Relaxed structures: W(110) on ScPO4(100) (zircon structure)

The metal film is strained to fit the substrate, and the learned potential PET-MAD placed it. DFT then relaxed the substrate's upper half and the film's two nearest planes, with the rest of the film rigid.

The substrate's slab alone (48 O, 12 P and 12 Sc atoms), relaxed in r2SCAN+rVV10:
72
Lattice="0 6.565 0 -11.5794 0 0 0 0 28.7545" pbc="T T F"
O -7.631 0.001 5.501
O -1.841 0.001 5.501
O -8.291 3.282 5.5
O -2.501 3.282 5.5
P -8.678 0 6.591
P -2.889 0 6.591
O -9.701 1.169 6.576
O -3.911 1.169 6.576
O -6.219 2.115 6.573
O -0.43 2.115 6.573
P -7.244 3.283 6.59
P -1.454 3.283 6.59
O -6.22 4.452 6.573
O -0.43 4.452 6.573
O -9.703 5.397 6.571
O -3.914 5.397 6.571
Sc -5.882 0 6.744
Sc -0.093 0 6.744
Sc -10.039 3.284 6.745
Sc -4.249 3.284 6.745
O -8.148 3.284 7.872
O -2.358 3.284 7.872
O -7.774 6.563 7.872
O -1.984 6.563 7.872
O -10.6 3.283 8.785
O -4.81 3.283 8.785
O -11.113 6.564 8.785
O -5.323 6.564 8.785
P -10.132 0 9.972
Sc -7.237 0 9.972
P -4.342 0 9.972
Sc -1.447 0 9.972
O -9.157 1.187 9.972
O -3.367 1.187 9.972
O -6.765 2.095 9.972
O -0.975 2.095 9.972
Sc -8.685 3.283 9.972
P -5.79 3.283 9.972
Sc -2.895 3.283 9.972
P 0 3.283 9.972
O -6.765 4.47 9.972
O -0.975 4.47 9.972
O -9.157 5.378 9.972
O -3.367 5.378 9.972
O -11.113 0 11.158
O -5.323 0 11.158
O -10.598 3.283 11.157
O -4.809 3.283 11.157
O -8.148 3.284 12.069
O -2.358 3.284 12.069
O -7.774 6.562 12.068
O -1.984 6.562 12.068
Sc -10.037 3.283 13.199
Sc -4.247 3.283 13.199
Sc -5.881 6.564 13.2
Sc -0.092 6.564 13.2
O -9.7 1.169 13.364
O -3.91 1.169 13.364
O -6.219 2.113 13.367
O -0.429 2.113 13.367
P -7.242 3.282 13.351
P -1.452 3.282 13.351
O -6.219 4.45 13.369
O -0.429 4.45 13.369
O -9.703 5.397 13.369
O -3.914 5.397 13.369
P -8.678 6.564 13.35
P -2.888 6.564 13.35
O -8.289 3.28 14.441
O -2.499 3.28 14.441
O -7.63 6.564 14.44
O -1.841 6.564 14.44

The strained film alone (44 W atoms), relaxed in r2SCAN+rVV10:
44
Lattice="0 6.565 0 -11.5794 0 0 0 0 28.7545" pbc="T T F"
W -8.288 0.559 16.664
W -11.446 1.156 16.664
W -3.024 1.753 16.664
W -6.182 2.35 16.664
W -9.34 2.946 16.664
W -0.919 3.543 16.664
W -4.077 4.14 16.664
W -7.235 4.737 16.664
W -10.393 5.334 16.664
W -1.972 5.931 16.664
W -5.13 6.527 16.664
W -6.705 0.259 18.857
W -9.863 0.855 18.857
W -1.442 1.452 18.857
W -4.6 2.049 18.857
W -7.758 2.646 18.857
W -10.916 3.243 18.857
W -2.494 3.84 18.857
W -5.652 4.436 18.857
W -8.81 5.033 18.857
W -0.389 5.63 18.857
W -3.547 6.227 18.857
W -8.284 0.556 21.117
W -11.442 1.153 21.117
W -3.021 1.75 21.117
W -6.179 2.346 21.117
W -9.337 2.943 21.117
W -0.915 3.54 21.117
W -4.073 4.137 21.117
W -7.231 4.734 21.117
W -10.389 5.33 21.117
W -1.968 5.927 21.117
W -5.126 6.524 21.117
W -6.705 0.257 23.352
W -9.863 0.854 23.352
W -1.442 1.451 23.352
W -4.6 2.048 23.352
W -7.758 2.645 23.352
W -10.916 3.242 23.352
W -2.494 3.838 23.352
W -5.652 4.435 23.352
W -8.81 5.032 23.352
W -0.389 5.629 23.352
W -3.547 6.226 23.352
